Relaxed point defects in AgAsS (Pnma)

Each is one defect in a periodic cell, named by the atoms that it adds and removes. Nearby atoms may have rearranged, and its site needn't be the most stable one. Unless it was free, the lattice is the bulk crystal's, which may come from another functional.

One interstitial As atom (Ag16As17S16, charge -3), loosely relaxed in r2SCAN:
49
Lattice="0 7.7264 -6.0476 0 -7.7264 -6.0476 -12.0294 0 0" pbc="T T T"
S -1.891 0.952 -10.667
As -11.826 0.83 -9.883
S -6.554 0.701 -9.563
Ag -4.151 -3.159 -9.45
Ag -3.867 0.76 -9.123
Ag -7.775 2.813 -8.691
Ag -8.02 -1.23 -8.546
As -0.187 -1.073 -8.256
As -0.02 2.821 -8.272
S -10.304 -4.742 -7.978
S -4.283 -4.829 -7.684
S -4.082 2.948 -7.748
S -4.205 -1.208 -7.6
S -10.181 -1.004 -7.305
S -10.064 2.829 -7.286
As -6.085 2.991 -6.791
As -6.208 -1.048 -6.666
Ag -2.109 -5.126 -6.567
Ag -1.99 -1.234 -6.478
Ag -1.882 2.967 -6.503
Ag -2.055 7.055 -6.55
Ag -9.831 -6.934 -6.319
As -7.225 -4.82 -6.27
Ag -10.01 -2.995 -5.844
Ag -10.087 0.927 -5.592
Ag -10.258 4.724 -5.64
As -5.434 -6.43 -5.378
As -5.879 5.047 -5.254
As -5.895 0.995 -5.175
As -5.975 -2.902 -5.016
S -2.062 0.856 -5.004
S -1.853 -3.146 -4.85
S -2.13 4.988 -4.949
As -9.072 -5.134 -4.826
S -7.992 5.019 -4.524
S -7.941 1.253 -4.325
As -0.073 0.927 -4.036
As -0.138 4.786 -3.994
As -11.89 -2.939 -3.913
S -7.588 -2.463 -3.615
Ag -3.926 -2.951 -3.45
Ag -4.023 1.282 -3.428
Ag -7.725 3.309 -2.672
As -0.365 2.84 -2.46
As -0.274 -0.976 -2.342
Ag -7.974 -0.249 -2.333
S -4.116 -0.922 -1.922
S -10.251 -1.205 -1.485
As -6.001 -0.682 -0.773

One interstitial As atom (Ag16As17S16, charge -1), loosely relaxed in r2SCAN:
49
Lattice="0 7.7264 -6.0476 0 -7.7264 -6.0476 -12.0294 0 0" pbc="T T T"
S -1.92 0.931 -10.78
S -8.537 0.804 -9.935
As -11.913 0.91 -9.886
As -6.347 0.385 -9.84
Ag -3.961 -2.772 -9.663
Ag -3.639 0.762 -9.031
Ag -7.817 2.761 -8.442
Ag -8.362 -1.249 -8.248
As -0.256 -1.024 -8.217
As -0.15 2.836 -8.2
S -4.054 -4.754 -8.131
S -4.15 2.862 -7.779
S -4.162 -1.205 -7.584
S -10.093 -4.884 -7.413
S -10.151 2.958 -7.316
As -6.047 -4.716 -7.086
S -10.458 -1.081 -6.976
As -6.232 -0.999 -6.77
As -6.095 3.044 -6.651
Ag -2.055 -4.99 -6.574
Ag -1.974 6.898 -6.569
Ag -2.047 2.946 -6.477
Ag -2.003 -0.993 -6.319
Ag -10.115 -6.845 -5.799
As -5.201 -6.611 -5.813
Ag -10.002 1.08 -5.67
Ag -10.119 4.899 -5.67
Ag -10.04 -3.19 -5.534
As -5.908 -2.96 -5.26
As -5.919 1.005 -5.275
S -1.887 -3.057 -4.857
S -1.845 4.903 -4.889
S -1.873 1 -4.812
As -6.02 5.774 -4.829
S -7.896 -3.156 -4.275
S -7.918 0.963 -4.285
S -8.036 4.973 -4.273
As -11.882 0.95 -3.897
As -11.948 -3.031 -3.845
As -11.924 4.815 -3.846
Ag -4.049 -3.144 -3.568
Ag -4.053 0.833 -3.524
Ag -7.921 -1.096 -2.781
Ag -7.956 2.983 -2.731
As -0.09 -0.999 -2.272
As -0.112 2.833 -2.23
S -4.01 -1.181 -1.97
S -10.075 -1.016 -1.42
As -6.023 -0.813 -1.052

One interstitial As atom (Ag16As17S16, charge +1), loosely relaxed in r2SCAN:
49
Lattice="0 7.7264 -6.0476 0 -7.7264 -6.0476 -12.0294 0 0" pbc="T T T"
S -1.97 0.987 -10.788
As -8.057 0.679 -10.678
As -11.978 0.97 -9.877
Ag -4.133 1.022 -9.452
Ag -3.899 -2.85 -9.45
Ag -7.933 -1.2 -8.81
S -7.739 1.239 -8.647
As -0.137 -0.984 -8.238
As -0.228 2.929 -8.247
Ag -8.238 3.741 -8.248
S -4.042 -4.86 -7.907
S -4.105 -0.937 -7.811
S -4.127 2.924 -7.772
S -10.107 -4.821 -7.388
S -10.146 -1.051 -7.346
S -10.346 3.002 -7.13
As -6.048 -4.88 -6.973
As -6.098 -1.087 -6.872
As -6.1 3.034 -6.798
Ag -1.94 -4.911 -6.522
Ag -1.979 -0.962 -6.464
Ag -1.935 6.875 -6.506
Ag -2.012 2.914 -6.411
Ag -10.366 -6.735 -5.783
Ag -10.158 -2.948 -5.663
Ag -10.044 0.891 -5.73
Ag -10.058 5.034 -5.583
As -5.757 -6.832 -5.4
As -5.963 0.926 -5.263
As -5.853 -3.007 -5.237
As -5.76 4.881 -5.168
S -1.888 -2.941 -4.874
S -1.863 4.903 -4.852
S -1.903 0.96 -4.815
S -7.938 -2.966 -4.445
S -7.857 4.702 -4.353
S -7.957 0.884 -4.31
As -11.946 -2.917 -3.869
As -11.902 0.951 -3.928
As -11.92 4.866 -3.855
Ag -3.98 -3.014 -3.51
Ag -4.086 0.93 -3.531
Ag -7.886 -1.089 -2.665
Ag -7.95 2.767 -2.634
As -0.106 -0.952 -2.257
As -0.098 2.869 -2.266
S -3.991 -1.025 -1.898
S -10.088 -0.947 -1.386
As -5.978 -1.028 -0.936

One interstitial As atom (Ag16As17S16, charge -2, atomic moments summing to 0.6 μB), loosely relaxed in r2SCAN:
49
Lattice="0 7.7264 -6.0476 0 -7.7264 -6.0476 -12.0294 0 0" pbc="T T T"
S -1.931 0.924 -10.729
As -6.357 0.221 -9.928
S -8.512 0.849 -9.939
As -11.921 0.896 -9.84
Ag -4.18 -2.752 -9.658
Ag -3.737 0.817 -9.033
Ag -7.919 2.801 -8.435
As -0.135 -4.896 -8.26
Ag -8.387 -1.153 -8.173
As -0.33 -1.005 -8.186
As -0.147 2.9 -8.204
S -4.087 -4.744 -8.116
S -4.179 2.948 -7.794
S -4.141 -1.178 -7.567
S -10.179 -5.008 -7.274
S -10.192 3.079 -7.245
As -6.049 -4.853 -7.03
S -10.525 -1.045 -6.943
As -6.212 -0.997 -6.763
As -6.149 3.077 -6.699
Ag -2.095 -5.096 -6.589
Ag -2.063 3.141 -6.512
Ag -1.897 6.85 -6.508
Ag -2.056 -0.975 -6.2
As -5.104 -6.792 -5.849
Ag -10.144 -7.123 -5.746
Ag -9.991 1.13 -5.731
Ag -10.001 -3.157 -5.591
Ag -10.091 5.134 -5.602
As -5.911 -3 -5.284
As -5.927 1.049 -5.322
S -1.822 -3.112 -4.917
S -1.764 1.12 -4.905
As -6.251 5.622 -4.871
S -1.961 4.937 -4.76
S -7.893 -3.137 -4.288
S -7.924 0.937 -4.342
S -8.225 4.819 -3.97
As -11.906 -3.01 -3.867
As -11.829 0.993 -3.888
As -11.972 4.867 -3.829
Ag -3.989 0.981 -3.693
Ag -4.004 -3.095 -3.641
Ag -7.689 -1.059 -2.793
Ag -8.037 2.752 -2.566
As -0.037 -0.993 -2.271
S -3.704 -1.039 -2.213
S -9.953 -1.042 -1.567
As -5.737 -0.962 -1.178

One interstitial As atom (Ag16As17S16, atomic moments summing to 0.6 μB), loosely relaxed in r2SCAN:
49
Lattice="0 7.7264 -6.0476 0 -7.7264 -6.0476 -12.0294 0 0" pbc="T T T"
S -2.016 0.995 -10.752
As -8.019 0.61 -10.72
As -12 0.987 -9.885
Ag -3.914 -2.812 -9.481
Ag -4.233 0.995 -9.442
S -7.583 1.178 -8.68
Ag -8.1 -1.349 -8.632
Ag -8.167 3.662 -8.343
As -0.18 -0.973 -8.25
As -0.213 2.934 -8.233
S -3.999 -4.832 -7.943
S -4.136 -0.947 -7.788
S -4.13 2.899 -7.756
S -10.101 -4.817 -7.432
S -10.229 -1.028 -7.274
S -10.301 3.002 -7.177
As -6.007 -4.858 -6.991
As -6.135 -1.1 -6.841
As -6.108 3.033 -6.778
Ag -1.926 -4.942 -6.518
Ag -2.011 -0.993 -6.455
Ag -1.944 6.938 -6.511
Ag -2.019 2.938 -6.412
Ag -10.329 -6.653 -5.736
Ag -10.163 -3.007 -5.665
Ag -9.998 0.949 -5.711
Ag -10.052 5.016 -5.613
As -5.764 -6.827 -5.455
As -5.832 -3.01 -5.231
As -5.955 0.927 -5.241
As -5.78 4.9 -5.171
S -1.881 -2.963 -4.867
S -1.864 4.933 -4.875
S -1.883 0.96 -4.844
S -7.933 -2.925 -4.471
S -7.869 4.694 -4.378
S -7.939 0.888 -4.266
As -11.941 -2.918 -3.857
As -11.892 0.966 -3.932
As -11.923 4.882 -3.875
Ag -3.98 -3.045 -3.495
Ag -4.049 0.938 -3.545
Ag -7.918 -1.108 -2.632
Ag -7.907 2.829 -2.623
As -0.106 -0.928 -2.255
As -0.102 2.886 -2.281
S -3.978 -1.036 -1.926
S -10.11 -0.904 -1.35
As -5.972 -1.026 -0.959
